Relaxed structures from a DFT study of Cl on P's site in free-standing monolayer phosphorene

They can include metastable forms and reference structures, such as a clean host or a free molecule. Learned potentials proposed many of the starting structures, and made any amorphous part.

A slab (ClP143, charge +2), relaxed in r2SCAN+rVV10:
144
Lattice="19.7268 0 0 0 27.5215 0 0 0 18" pbc="T T F"
P 0 13.294 7.538
P 3.292 13.291 7.541
P 6.581 13.291 7.547
P 13.147 13.291 7.547
P 16.436 13.291 7.541
P 1.645 16.45 7.49
P 4.934 16.448 7.491
P 8.223 16.447 7.491
P 11.505 16.447 7.491
P 14.794 16.448 7.491
P 18.082 16.45 7.491
P 0 17.921 7.494
P 3.29 17.921 7.492
P 6.579 17.92 7.494
P 9.864 17.924 7.495
P 13.149 17.92 7.494
P 16.438 17.921 7.492
P 1.645 11.825 7.617
P 4.937 11.823 7.626
P 8.222 11.816 7.623
P 11.505 11.816 7.623
P 14.791 11.823 7.626
P 18.083 11.825 7.617
P 9.864 13.291 7.551
P 1.644 21.075 7.572
P 4.94 21.063 7.567
P 8.216 21.075 7.574
P 11.511 21.075 7.574
P 14.788 21.063 7.567
P 18.083 21.075 7.572
P 3.298 22.536 7.647
P 6.572 22.546 7.636
P 9.864 22.541 7.641
P 13.156 22.546 7.636
P 16.43 22.536 7.647
P 0 22.547 7.662
P 1.512 2.841 7.816
P 18.214 2.841 7.817
P 0 8.651 7.817
P 3.296 8.693 7.82
P 6.589 8.671 7.832
P 13.139 8.671 7.833
P 16.431 8.693 7.821
P 4.916 25.702 7.842
P 8.229 25.661 7.8
P 11.499 25.661 7.8
P 14.811 25.702 7.842
P 9.864 8.67 7.851
P 1.659 25.653 7.857
P 18.068 25.653 7.857
P 9.864 27.145 7.897
P 3.269 27.176 7.913
P 16.458 27.176 7.914
P 0 4.439 8.018
P 1.673 7.218 8.003
P 4.928 7.223 7.996
P 8.226 7.201 7.986
P 11.502 7.201 7.986
P 14.8 7.222 7.997
P 18.055 7.218 8.003
P 6.591 27.131 7.957
P 13.137 27.131 7.957
P 0 27.068 8.112
P 5.028 2.661 8.199
P 8.198 2.729 8.154
P 11.53 2.729 8.155
P 14.7 2.661 8.2
P 6.58 4.235 8.185
P 9.864 4.171 8.165
P 13.148 4.235 8.185
P 3.255 3.811 8.779
P 16.472 3.811 8.78
P 0 14.18 9.603
P 3.289 14.179 9.605
P 6.578 14.179 9.611
P 9.864 14.177 9.615
P 13.15 14.179 9.611
P 16.439 14.179 9.605
P 1.645 15.643 9.587
P 4.933 15.643 9.588
P 8.221 15.645 9.59
P 11.506 15.645 9.59
P 14.795 15.643 9.588
P 18.083 15.643 9.587
P 0 18.712 9.594
P 3.29 18.712 9.594
P 6.579 18.707 9.597
P 9.864 18.717 9.597
P 13.149 18.707 9.597
P 16.438 18.712 9.594
P 1.645 20.176 9.629
P 4.936 20.174 9.63
P 8.217 20.18 9.635
P 11.51 20.18 9.635
P 14.791 20.174 9.63
P 18.082 20.176 9.63
P 0.001 9.666 9.834
P 3.29 9.672 9.845
P 16.437 9.672 9.845
P 1.642 11.126 9.753
P 4.937 11.129 9.764
P 8.222 11.124 9.762
P 11.506 11.124 9.762
P 14.79 11.129 9.764
P 18.086 11.126 9.753
P 0 23.24 9.795
P 3.308 23.223 9.781
P 9.864 23.246 9.773
P 16.419 23.223 9.781
P 6.575 23.271 9.767
P 13.153 23.271 9.768
P 8.229 24.721 9.84
P 11.498 24.721 9.84
P 2.04 2.337 9.925
P 17.687 2.336 9.927
P 6.577 9.662 9.853
P 9.864 9.656 9.869
P 13.15 9.662 9.853
P 1.669 24.681 9.881
P 4.921 24.727 9.868
P 14.807 24.726 9.868
P 18.059 24.681 9.881
P 9.864 0.308 10.049
P 3.259 0.462 10.021
P 16.468 0.461 10.022
P 6.657 0.215 10.118
P 13.071 0.215 10.118
P 8.24 6.553 10.147
P 11.488 6.553 10.147
P 5.057 1.701 10.232
P 14.67 1.701 10.233
P 8.229 1.764 10.194
P 11.499 1.764 10.195
P 0 5.128 10.183
P 9.864 5.056 10.23
P 1.624 6.651 10.172
P 4.986 6.666 10.164
P 14.742 6.666 10.165
P 18.103 6.652 10.173
Cl 0.001 27.5 10.204
P 6.57 5.108 10.26
P 13.157 5.108 10.261
P 3.319 5.316 10.508
P 16.408 5.316 10.51

A slab (ClP143, charge +2), relaxed in r2SCAN+rVV10:
144
Lattice="19.7268 0 0 0 27.5215 0 0 0 18" pbc="T T F"
P 19.723 26.869 7.441
P 0.008 13.315 7.52
P 3.296 13.312 7.524
P 6.58 13.311 7.52
P 9.861 13.317 7.515
P 13.15 13.32 7.509
P 16.442 13.318 7.511
P 1.647 16.482 7.465
P 4.936 16.477 7.473
P 8.223 16.478 7.482
P 11.507 16.479 7.482
P 14.793 16.478 7.476
P 18.083 16.481 7.467
P 0.002 17.947 7.499
P 3.292 17.948 7.495
P 6.578 17.951 7.499
P 9.865 17.955 7.503
P 13.15 17.953 7.5
P 16.438 17.95 7.495
P 1.651 11.845 7.56
P 4.937 11.84 7.568
P 8.223 11.839 7.563
P 11.507 11.846 7.554
P 18.088 11.85 7.561
P 14.796 11.851 7.557
P 1.637 21.143 7.594
P 4.923 21.11 7.6
P 8.209 21.085 7.596
P 11.514 21.09 7.6
P 14.803 21.106 7.604
P 18.088 21.138 7.595
P 18.221 2.746 7.654
P 0.012 8.687 7.696
P 3.296 8.701 7.711
P 6.58 8.694 7.699
P 9.868 8.696 7.694
P 13.147 8.701 7.671
P 16.449 8.708 7.677
P 3.289 22.585 7.718
P 6.575 22.569 7.666
P 9.859 22.55 7.652
P 13.153 22.568 7.667
P 16.437 22.584 7.713
P 8.212 25.635 7.746
P 11.484 25.608 7.723
P 16.461 27.094 7.725
P 6.589 4.163 7.841
P 1.661 7.227 7.787
P 4.934 7.226 7.766
P 8.225 7.227 7.767
P 11.51 7.224 7.774
P 14.806 7.243 7.791
P 18.079 7.23 7.81
P -0.002 22.595 7.752
P 1.649 25.596 7.825
P 14.792 25.637 7.752
P 18.077 25.575 7.797
P 4.928 25.652 7.784
P 3.263 27.109 7.798
P 6.577 27.113 7.811
P 9.858 27.104 7.771
P 13.126 27.081 7.809
P 4.963 2.668 7.869
P 8.234 2.688 7.852
P 11.54 2.697 7.909
P 3.28 4.077 7.931
P 0.095 4.247 7.897
P 9.884 4.153 7.873
P 13.167 4.19 7.935
P 1.603 2.636 8.038
P 14.713 2.61 7.97
P 16.479 3.772 8.528
P 0.003 14.193 9.589
P 3.291 14.191 9.593
P 6.579 14.186 9.592
P 9.865 14.184 9.589
P 13.152 14.185 9.582
P 16.441 14.189 9.582
P 1.648 15.654 9.554
P 4.936 15.653 9.564
P 8.223 15.654 9.573
P 11.508 15.653 9.572
P 14.795 15.653 9.566
P 18.084 15.654 9.555
P 0 18.737 9.605
P 3.286 18.731 9.603
P 6.573 18.724 9.609
P 9.864 18.727 9.614
P 13.152 18.724 9.611
P 16.44 18.727 9.603
P 1.645 20.188 9.647
P 18.082 20.189 9.647
P 17.65 2.312 9.747
P 0.004 9.631 9.737
P 6.581 9.618 9.75
P 9.87 9.621 9.742
P 13.154 9.63 9.719
P 16.441 9.639 9.723
P 1.65 11.093 9.676
P 4.942 11.092 9.688
P 8.224 11.087 9.683
P 11.509 11.094 9.672
P 14.795 11.099 9.673
P 18.089 11.098 9.676
P 4.931 20.193 9.657
P 8.217 20.194 9.657
P 11.509 20.195 9.66
P 14.796 20.192 9.659
P 16.478 0.42 9.816
P 3.295 9.628 9.757
P 3.304 23.299 9.844
P 6.578 23.304 9.792
P 9.856 23.283 9.775
P 13.149 23.314 9.789
P 16.424 23.302 9.839
P 8.226 24.768 9.822
P 11.488 24.762 9.804
P 14.792 24.794 9.835
P 13.055 0.23 9.946
P 6.618 0.347 9.927
P 3.347 0.377 9.928
P 9.849 0.351 9.891
P 4.992 1.822 9.945
P 8.236 1.839 9.932
P 6.585 5.008 9.923
P 9.867 5.014 9.949
P 1.673 6.5 9.918
P 4.948 6.488 9.89
P 8.223 6.487 9.893
P 11.492 6.509 9.911
P 14.746 6.622 9.937
P 19.722 23.294 9.891
P 1.644 24.739 9.909
P 4.941 24.784 9.859
P 18.082 24.752 9.898
P 14.687 1.677 10.019
P 11.499 1.797 9.979
P 3.31 5.019 9.982
P 13.163 5.065 10.01
P 19.717 5.06 9.993
P 18.122 6.605 9.959
P 1.834 1.949 10.194
P 16.418 5.277 10.263
Cl 0.266 0.593 10.559

A slab (ClP143, charge +2), relaxed in r2SCAN+rVV10:
144
Lattice="19.7268 0 0 0 27.5215 0 0 0 18" pbc="T T F"
P 16.34 26.899 6.863
P 18.178 2.786 7.004
P 14.676 25.468 7.01
P 18.087 25.565 7.011
P 14.876 2.765 7.148
P 13.119 27.032 7.064
P 11.558 2.739 7.246
P 13.135 17.922 7.248
P 16.431 17.924 7.244
P 11.446 21.027 7.204
P 14.764 21.025 7.181
P 8.146 21.082 7.24
P 18.086 21.07 7.206
P 9.815 22.515 7.207
P 13.101 22.477 7.161
P 16.409 22.499 7.162
P 19.719 22.559 7.232
P 11.432 25.618 7.157
P 9.822 27.114 7.235
P 19.449 27.297 7.185
P 13.205 4.207 7.286
P 16.529 4.213 7.304
P 8.227 11.865 7.343
P 11.519 11.868 7.338
P 14.808 11.867 7.339
P 18.096 11.861 7.349
P 0.012 13.327 7.331
P 3.293 13.326 7.334
P 6.579 13.326 7.329
P 9.871 13.329 7.321
P 13.162 13.332 7.319
P 16.453 13.33 7.322
P 1.636 16.463 7.288
P 4.913 16.466 7.291
P 8.193 16.467 7.285
P 11.486 16.463 7.275
P 14.784 16.459 7.269
P 18.078 16.459 7.275
P 3.273 17.936 7.275
P 6.55 17.936 7.271
P 9.838 17.927 7.262
P 19.719 17.931 7.259
P 1.632 21.096 7.254
P 4.864 21.132 7.276
P 3.23 22.612 7.283
P 6.52 22.575 7.269
P 8.138 25.684 7.279
P 8.255 2.719 7.404
P 9.894 4.187 7.363
P 4.956 7.266 7.418
P 8.252 7.28 7.394
P 11.546 7.276 7.378
P 14.841 7.269 7.378
P 18.121 7.261 7.422
P 0.04 8.721 7.415
P 3.303 8.724 7.421
P 6.6 8.738 7.384
P 9.9 8.74 7.37
P 13.196 8.731 7.372
P 16.481 8.734 7.381
P 1.653 11.856 7.359
P 4.937 11.859 7.354
P 4.795 25.836 7.436
P 6.539 27.198 7.43
P 0.139 4.144 7.488
P 6.592 4.166 7.467
P 1.674 7.242 7.459
P 5 2.65 7.611
P 1.495 26.006 7.566
P 3.208 27.384 7.642
P 3.28 4.007 7.655
P 1.614 2.563 7.93
P 18.415 1.288 8.668
P 16.514 0.213 8.92
P 13.276 0.333 9.161
P 14.96 1.761 9.152
P 13.115 23.329 9.243
P 16.398 23.365 9.233
P 14.742 24.803 9.155
P 18.013 24.861 9.164
P 9.99 0.375 9.337
P 11.655 1.811 9.294
P 9.827 18.785 9.342
P 13.129 18.784 9.326
P 16.422 18.789 9.321
P 19.702 18.792 9.338
P 11.477 20.242 9.309
P 14.773 20.25 9.291
P 1.617 20.259 9.343
P 8.185 20.255 9.333
P 18.061 20.26 9.306
P 9.832 23.345 9.298
P 19.644 23.394 9.321
P 11.481 24.799 9.255
P 13.202 4.945 9.41
P 16.493 4.924 9.449
P 8.244 11.056 9.442
P 11.534 11.054 9.437
P 14.816 11.058 9.44
P 3.284 14.19 9.412
P 6.571 14.189 9.407
P 9.861 14.193 9.399
P 13.151 14.197 9.396
P 16.438 14.195 9.4
P 19.724 14.192 9.408
P 1.64 15.659 9.391
P 4.927 15.655 9.392
P 8.213 15.655 9.385
P 11.503 15.658 9.377
P 14.794 15.661 9.374
P 18.081 15.662 9.38
P 3.26 18.79 9.359
P 6.537 18.798 9.352
P 4.893 20.265 9.356
P 3.193 23.434 9.387
P 6.523 23.385 9.366
P 8.197 24.819 9.353
P 8.373 1.851 9.482
P 6.63 5.026 9.545
P 9.919 4.986 9.467
P 11.574 6.432 9.462
P 14.849 6.397 9.457
P 4.987 6.502 9.526
P 8.288 6.472 9.492
P 18.083 6.452 9.521
P 0.018 9.593 9.489
P 3.308 9.594 9.494
P 6.599 9.594 9.467
P 9.89 9.591 9.455
P 13.178 9.588 9.455
P 16.459 9.59 9.465
P 1.661 11.062 9.466
P 4.954 11.061 9.458
P 18.099 11.06 9.453
P 1.527 24.894 9.516
P 4.875 24.857 9.456
P 6.741 0.377 9.554
P 19.718 4.975 9.566
P 1.654 6.452 9.568
P 5.157 1.885 9.708
P 3.349 5.044 9.66
P 3.452 0.508 9.794
P 2.034 2.17 10.176
Cl 0.614 1.023 11.137

A slab (ClP143), relaxed in r2SCAN+rVV10:
144
Lattice="19.7268 0 0 0 27.5215 0 0 0 18" pbc="T T F"
P 16.333 26.905 6.87
P 18.172 2.774 6.975
P 14.676 25.464 7.019
P 18.076 25.564 7.002
P 14.87 2.754 7.121
P 13.12 27.033 7.066
P 11.555 2.728 7.219
P 13.199 4.205 7.248
P 13.134 17.924 7.247
P 16.429 17.925 7.244
P 11.447 21.022 7.204
P 14.765 21.025 7.184
P 1.631 21.095 7.246
P 8.148 21.078 7.236
P 18.084 21.07 7.206
P 9.817 22.517 7.206
P 13.101 22.479 7.167
P 16.409 22.504 7.171
P 19.718 22.559 7.231
P 11.438 25.607 7.157
P 9.827 27.108 7.219
P 19.443 27.29 7.154
P 9.895 4.188 7.325
P 16.525 4.208 7.269
P 4.938 11.857 7.345
P 8.23 11.862 7.336
P 11.521 11.864 7.336
P 14.807 11.864 7.339
P 18.094 11.86 7.346
P 0.01 13.328 7.327
P 3.294 13.327 7.326
P 6.581 13.328 7.321
P 9.873 13.332 7.318
P 13.162 13.335 7.319
P 16.451 13.331 7.323
P 1.636 16.462 7.281
P 4.915 16.464 7.283
P 8.194 16.464 7.28
P 11.486 16.459 7.273
P 14.783 16.456 7.268
P 18.077 16.458 7.271
P 3.274 17.936 7.268
P 6.552 17.938 7.264
P 9.839 17.93 7.258
P 19.718 17.93 7.254
P 4.864 21.129 7.268
P 3.228 22.611 7.273
P 6.521 22.576 7.259
P 8.146 25.668 7.262
P 8.255 2.715 7.365
P 0.137 4.136 7.446
P 6.595 4.173 7.427
P 1.673 7.244 7.43
P 4.959 7.271 7.384
P 8.255 7.283 7.365
P 11.547 7.281 7.351
P 14.84 7.27 7.354
P 18.119 7.262 7.4
P 0.038 8.722 7.394
P 3.301 8.727 7.398
P 6.604 8.748 7.36
P 13.197 8.741 7.362
P 16.48 8.738 7.368
P 9.902 8.751 7.355
P 1.653 11.856 7.352
P 4.802 25.818 7.403
P 6.545 27.186 7.392
P 1.491 25.998 7.525
P 5.006 2.649 7.564
P 3.281 4.005 7.612
P 3.212 27.372 7.587
P 1.615 2.559 7.89
P 18.425 1.286 8.643
P 16.513 0.221 8.925
P 14.955 1.779 9.128
P 13.272 0.34 9.155
P 13.114 23.322 9.246
P 16.401 23.366 9.238
P 14.74 24.803 9.163
P 18.015 24.867 9.155
P 9.982 0.375 9.315
P 11.645 1.822 9.268
P 3.261 18.788 9.348
P 6.537 18.796 9.342
P 9.826 18.78 9.336
P 13.128 18.779 9.323
P 16.422 18.786 9.317
P 19.704 18.789 9.33
P 11.476 20.243 9.307
P 14.773 20.25 9.291
P 1.619 20.258 9.332
P 4.893 20.267 9.346
P 8.185 20.257 9.326
P 18.061 20.258 9.302
P 9.832 23.34 9.295
P 19.647 23.402 9.313
P 8.197 24.821 9.339
P 11.482 24.801 9.257
P 8.365 1.858 9.441
P 13.199 4.934 9.372
P 16.491 4.911 9.412
P 9.919 4.978 9.428
P 11.575 6.429 9.429
P 14.848 6.389 9.427
P 6.6 9.585 9.445
P 9.89 9.584 9.44
P 13.177 9.58 9.446
P 4.954 11.056 9.443
P 8.244 11.054 9.431
P 11.533 11.053 9.431
P 14.817 11.055 9.435
P 18.1 11.054 9.444
P 3.285 14.188 9.401
P 6.572 14.185 9.397
P 9.86 14.19 9.394
P 13.15 14.194 9.394
P 16.438 14.194 9.397
P 19.725 14.192 9.401
P 1.642 15.659 9.38
P 4.929 15.657 9.38
P 8.212 15.657 9.376
P 11.502 15.661 9.373
P 14.793 15.664 9.37
P 18.081 15.663 9.373
P 3.191 23.442 9.37
P 6.521 23.383 9.353
P 4.876 24.864 9.428
P 6.738 0.373 9.512
P 6.632 5.022 9.503
P 19.719 4.965 9.521
P 1.654 6.443 9.533
P 18.082 6.44 9.491
P 4.989 6.502 9.485
P 8.291 6.472 9.458
P 0.019 9.585 9.468
P 3.31 9.587 9.472
P 16.459 9.582 9.452
P 1.663 11.056 9.452
P 1.528 24.908 9.484
P 3.355 5.04 9.614
P 3.452 0.498 9.736
P 5.153 1.885 9.659
P 2.058 2.174 10.13
Cl 0.626 1.06 11.131

A slab (ClP143, charge +1, net moment 1 μB), relaxed in r2SCAN+rVV10:
144
Lattice="19.7268 0 0 0 27.5215 0 0 0 18" pbc="T T F"
P 16.334 26.895 6.869
P 18.177 2.786 6.993
P 14.677 25.457 7.03
P 18.078 25.556 7.014
P 14.874 2.768 7.139
P 13.121 27.025 7.069
P 11.558 2.74 7.236
P 14.766 21.011 7.248
P 9.817 22.502 7.248
P 13.103 22.464 7.211
P 16.409 22.487 7.212
P 11.437 25.604 7.168
P 9.826 27.103 7.224
P 19.442 27.286 7.158
P 13.203 4.213 7.281
P 16.53 4.216 7.301
P 13.135 17.919 7.344
P 16.429 17.919 7.338
P 19.717 17.923 7.345
P 11.449 21.013 7.266
P 1.63 21.081 7.304
P 4.863 21.117 7.324
P 8.148 21.068 7.294
P 18.085 21.055 7.266
P 19.717 22.545 7.27
P 3.227 22.598 7.311
P 6.52 22.562 7.299
P 8.143 25.669 7.273
P 8.255 2.721 7.383
P 9.895 4.192 7.354
P 4.96 7.283 7.434
P 8.254 7.294 7.418
P 11.547 7.29 7.41
P 14.841 7.28 7.413
P 13.198 8.746 7.431
P 16.48 8.747 7.436
P 6.605 8.758 7.424
P 9.903 8.757 7.423
P 1.653 11.864 7.442
P 4.938 11.865 7.436
P 8.23 11.87 7.429
P 11.521 11.872 7.429
P 14.808 11.871 7.432
P 18.095 11.867 7.437
P 0.011 13.334 7.426
P 3.294 13.334 7.425
P 6.582 13.333 7.421
P 9.873 13.336 7.419
P 13.163 13.338 7.42
P 16.452 13.336 7.423
P 1.635 16.456 7.379
P 4.915 16.459 7.38
P 8.196 16.461 7.379
P 11.488 16.458 7.375
P 14.783 16.453 7.371
P 18.076 16.452 7.372
P 3.273 17.929 7.356
P 6.552 17.931 7.353
P 9.841 17.923 7.352
P 4.797 25.821 7.414
P 6.542 27.186 7.4
P 0.137 4.149 7.476
P 6.593 4.173 7.453
P 1.674 7.255 7.479
P 18.12 7.272 7.453
P 0.038 8.734 7.459
P 3.302 8.739 7.46
P 1.489 25.994 7.535
P 5.001 2.653 7.582
P 3.282 4.015 7.638
P 3.206 27.373 7.599
P 1.615 2.568 7.907
P 18.424 1.281 8.649
P 16.515 0.216 8.922
P 14.959 1.769 9.139
P 13.275 0.338 9.159
P 14.743 24.812 9.18
P 18.015 24.875 9.173
P 9.985 0.375 9.322
P 11.648 1.815 9.28
P 13.115 23.337 9.281
P 9.83 23.354 9.327
P 16.402 23.376 9.27
P 19.647 23.411 9.344
P 11.481 24.809 9.273
P 13.2 4.928 9.412
P 3.261 18.798 9.431
P 6.536 18.808 9.425
P 9.826 18.795 9.423
P 13.129 18.793 9.413
P 16.423 18.797 9.406
P 19.705 18.799 9.416
P 1.619 20.268 9.402
P 4.892 20.277 9.414
P 8.183 20.267 9.396
P 11.476 20.254 9.38
P 14.774 20.26 9.365
P 18.063 20.269 9.374
P 6.519 23.396 9.384
P 3.19 23.452 9.4
P 8.195 24.83 9.356
P 4.873 24.874 9.446
P 6.735 0.372 9.521
P 8.366 1.85 9.457
P 16.495 4.906 9.451
P 6.629 5.013 9.536
P 9.916 4.97 9.464
P 11.573 6.417 9.481
P 14.85 6.379 9.479
P 18.084 6.436 9.54
P 4.99 6.495 9.529
P 8.288 6.46 9.504
P 0.021 9.578 9.543
P 3.31 9.578 9.545
P 6.599 9.578 9.519
P 9.89 9.577 9.517
P 13.179 9.574 9.523
P 16.461 9.575 9.529
P 1.664 11.048 9.538
P 4.954 11.048 9.529
P 8.243 11.044 9.519
P 11.534 11.042 9.52
P 14.818 11.045 9.524
P 18.102 11.047 9.531
P -0.001 14.192 9.505
P 3.286 14.19 9.504
P 6.572 14.188 9.501
P 9.86 14.192 9.498
P 13.15 14.194 9.498
P 16.439 14.193 9.501
P 1.642 15.661 9.483
P 4.929 15.658 9.483
P 8.213 15.657 9.48
P 11.503 15.66 9.478
P 14.794 15.662 9.476
P 18.082 15.663 9.478
P 1.526 24.918 9.502
P 3.355 5.034 9.65
P 19.722 4.962 9.561
P 1.656 6.44 9.577
P 5.148 1.878 9.675
P 3.444 0.496 9.75
P 2.046 2.168 10.147
Cl 0.614 1.049 11.131

A slab (ClP143), relaxed in HSE06:
144
Lattice="19.7035 0 0 0 27.4992 0 0 0 18" pbc="T T F"
P 16.312 26.846 6.849
P 18.168 2.723 6.929
P 14.864 2.713 7.046
P 14.649 25.418 7.024
P 18.05 25.504 7.003
P 11.547 2.688 7.142
P 13.192 4.163 7.127
P 14.823 7.245 7.149
P 11.534 7.254 7.144
P 6.599 8.727 7.132
P 9.89 8.726 7.126
P 13.181 8.716 7.13
P 16.461 8.716 7.139
P 1.65 11.862 7.124
P 4.932 11.863 7.117
P 8.219 11.867 7.108
P 11.504 11.87 7.104
P 14.787 11.869 7.106
P 18.072 11.865 7.115
P 0.009 13.334 7.12
P 3.289 13.334 7.122
P 6.572 13.335 7.117
P 9.859 13.339 7.111
P 13.144 13.341 7.108
P 16.43 13.337 7.112
P 11.468 16.474 7.143
P 14.761 16.472 7.136
P 18.052 16.474 7.142
P 13.101 26.989 7.058
P 19.411 27.235 7.139
P 9.885 4.146 7.205
P 16.518 4.165 7.164
P 1.671 7.224 7.229
P 18.098 7.241 7.2
P 4.956 7.251 7.18
P 8.246 7.258 7.16
P 0.038 8.704 7.168
P 3.299 8.708 7.17
P 1.631 16.478 7.155
P 4.905 16.479 7.159
P 8.18 16.478 7.153
P 9.822 17.944 7.172
P 13.113 17.939 7.158
P 16.406 17.94 7.155
P 19.692 17.946 7.169
P 3.267 17.951 7.186
P 6.54 17.952 7.181
P 11.422 21.018 7.193
P 14.737 21.018 7.168
P 1.627 21.09 7.238
P 8.131 21.077 7.232
P 18.058 21.063 7.191
P 9.797 22.513 7.222
P 13.075 22.472 7.174
P 16.38 22.492 7.174
P 19.69 22.549 7.236
P 11.416 25.572 7.172
P 9.81 27.073 7.222
P 8.245 2.677 7.298
P 6.586 4.133 7.318
P 4.855 21.125 7.265
P 3.222 22.605 7.289
P 6.507 22.572 7.28
P 8.128 25.639 7.287
P 0.144 4.106 7.365
P 4.787 25.799 7.438
P 6.532 27.159 7.406
P 4.998 2.617 7.511
P 3.278 3.977 7.512
P 1.489 25.963 7.537
P 3.199 27.35 7.609
P 1.615 2.545 7.864
P 18.417 1.246 8.6
P 16.491 0.203 8.883
P 13.26 0.349 9.12
P 14.948 1.779 9.062
P 11.64 1.84 9.204
P 13.187 4.957 9.215
P 11.563 6.449 9.228
P 14.829 6.417 9.23
P 0.018 9.582 9.222
P 3.306 9.582 9.225
P 6.593 9.579 9.198
P 9.879 9.576 9.191
P 13.161 9.574 9.194
P 16.437 9.578 9.202
P 1.661 11.048 9.205
P 4.95 11.047 9.197
P 8.235 11.044 9.184
P 11.519 11.043 9.18
P 14.796 11.046 9.183
P 18.077 11.047 9.195
P 3.279 14.149 9.203
P 6.562 14.146 9.199
P 9.847 14.151 9.193
P 13.132 14.155 9.189
P 16.415 14.155 9.192
P 19.698 14.152 9.2
P 1.636 15.618 9.218
P 4.92 15.616 9.22
P 8.201 15.617 9.214
P 11.486 15.621 9.207
P 14.772 15.624 9.203
P 18.056 15.622 9.208
P 13.107 18.735 9.245
P 16.397 18.743 9.239
P 14.748 20.207 9.247
P 13.09 23.296 9.247
P 16.371 23.335 9.235
P 14.715 24.777 9.161
P 17.981 24.836 9.151
P 9.975 0.398 9.292
P 16.472 4.945 9.266
P 9.91 5.001 9.269
P 6.625 5.051 9.35
P 1.657 6.486 9.341
P 4.989 6.533 9.288
P 8.285 6.494 9.259
P 18.058 6.478 9.301
P 3.252 18.744 9.277
P 6.525 18.75 9.271
P 9.81 18.734 9.261
P 19.675 18.747 9.256
P 1.612 20.215 9.295
P 4.884 20.222 9.313
P 8.171 20.212 9.292
P 11.457 20.199 9.267
P 18.034 20.217 9.259
P 9.814 23.318 9.304
P 19.615 23.373 9.313
P 11.463 24.779 9.263
P 8.36 1.884 9.387
P 19.699 5.015 9.392
P 3.18 23.42 9.38
P 6.507 23.363 9.368
P 8.182 24.802 9.355
P 6.734 0.4 9.5
P 3.352 5.082 9.462
P 4.863 24.844 9.451
P 1.515 24.88 9.491
P 5.148 1.912 9.616
P 3.438 0.538 9.736
P 2.084 2.255 10.084
Cl 0.636 1.248 11.151

A slab (ClP143, charge -1, net moment 1 μB), relaxed in r2SCAN+rVV10:
144
Lattice="19.7268 0 0 0 27.5215 0 0 0 18" pbc="T T F"
P 18.041 25.504 7.108
P 16.371 26.955 7.113
P 19.527 27.101 7.138
P 14.699 25.518 7.21
P 14.889 2.65 7.343
P 18.237 2.637 7.325
P 4.96 2.739 7.337
P 8.263 2.702 7.343
P 11.578 2.682 7.332
P 0.048 4.204 7.319
P 6.627 4.179 7.343
P 9.929 4.153 7.34
P 3.361 4.256 7.305
P 1.683 7.289 7.323
P 4.98 7.302 7.32
P 8.264 7.289 7.324
P 11.555 7.272 7.334
P 14.845 7.266 7.331
P 0.022 8.742 7.335
P 9.915 8.748 7.329
P 13.2 8.737 7.332
P 16.475 8.747 7.338
P 3.325 8.764 7.319
P 6.626 8.77 7.321
P 1.655 11.877 7.322
P 4.945 11.879 7.322
P 8.237 11.882 7.325
P 11.524 11.882 7.323
P 14.809 11.881 7.326
P 18.095 11.877 7.326
P 0.01 13.347 7.328
P 3.298 13.347 7.328
P 6.588 13.349 7.329
P 16.452 13.349 7.33
P 9.878 13.352 7.329
P 13.165 13.353 7.328
P 1.633 16.472 7.338
P 4.916 16.471 7.34
P 8.199 16.472 7.34
P 11.49 16.472 7.337
P 14.783 16.472 7.334
P 18.073 16.471 7.334
P 3.274 17.942 7.342
P 6.554 17.943 7.341
P 9.842 17.94 7.341
P 13.135 17.939 7.336
P 16.427 17.94 7.332
P 19.715 17.941 7.334
P 11.449 21.031 7.328
P 14.755 21.026 7.321
P 18.062 21.05 7.318
P 1.622 21.06 7.335
P 8.158 21.065 7.341
P 6.524 22.549 7.342
P 9.814 22.516 7.322
P 13.1 22.49 7.304
P 16.398 22.497 7.297
P 19.705 22.522 7.305
P 3.232 22.561 7.338
P 11.441 25.62 7.291
P 4.828 25.718 7.345
P 8.149 25.665 7.323
P 6.513 27.149 7.336
P 9.819 27.111 7.315
P 13.117 27.052 7.252
P 1.71 2.772 7.365
P 13.244 4.134 7.356
P 18.108 7.267 7.356
P 4.875 21.091 7.352
P 1.514 25.768 7.368
P 3.183 27.209 7.367
P 16.572 4.059 7.485
P 18.677 1.17 9.014
P 16.551 0.192 9.19
P 13.214 0.324 9.349
P 14.743 24.803 9.333
P 18.031 24.84 9.269
P 6.544 0.445 9.42
P 9.88 0.395 9.407
P 3.162 0.534 9.438
P 14.939 1.723 9.363
P 11.58 1.822 9.402
P 4.896 1.92 9.428
P 8.238 1.879 9.427
P 1.553 2.048 9.429
P 0.058 5 9.427
P 3.345 5.016 9.409
P 6.621 5.014 9.425
P 9.916 4.986 9.423
P 13.216 4.97 9.437
P 11.569 6.442 9.421
P 14.854 6.445 9.424
P 1.691 6.478 9.412
P 4.984 6.493 9.412
P 8.278 6.466 9.414
P 0.025 9.578 9.421
P 3.315 9.582 9.41
P 6.609 9.587 9.41
P 9.896 9.583 9.413
P 13.182 9.579 9.416
P 16.461 9.583 9.424
P 1.667 11.049 9.411
P 11.539 11.049 9.409
P 18.107 11.049 9.415
P 4.958 11.052 9.41
P 8.252 11.056 9.412
P 14.819 11.054 9.415
P -0.001 14.17 9.42
P 3.286 14.167 9.42
P 6.575 14.167 9.42
P 9.864 14.172 9.419
P 13.152 14.175 9.419
P 16.44 14.173 9.42
P 1.642 15.638 9.425
P 4.929 15.636 9.426
P 8.215 15.639 9.425
P 11.505 15.643 9.423
P 14.795 15.644 9.422
P 18.083 15.642 9.423
P 3.261 18.769 9.433
P 6.538 18.774 9.429
P 9.826 18.763 9.429
P 13.123 18.761 9.425
P 16.419 18.768 9.42
P 19.703 18.771 9.424
P 1.618 20.241 9.43
P 4.896 20.247 9.437
P 8.184 20.239 9.43
P 11.473 20.229 9.423
P 14.767 20.232 9.418
P 18.06 20.242 9.418
P 13.103 23.331 9.382
P 3.207 23.42 9.422
P 6.505 23.395 9.42
P 9.807 23.357 9.402
P 16.403 23.353 9.371
P 19.67 23.379 9.385
P 8.17 24.84 9.409
P 11.465 24.808 9.384
P 1.55 24.887 9.44
P 4.862 24.876 9.423
P 16.496 4.978 9.535
P 18.133 6.463 9.457
Cl 18.16 2.243 10.892
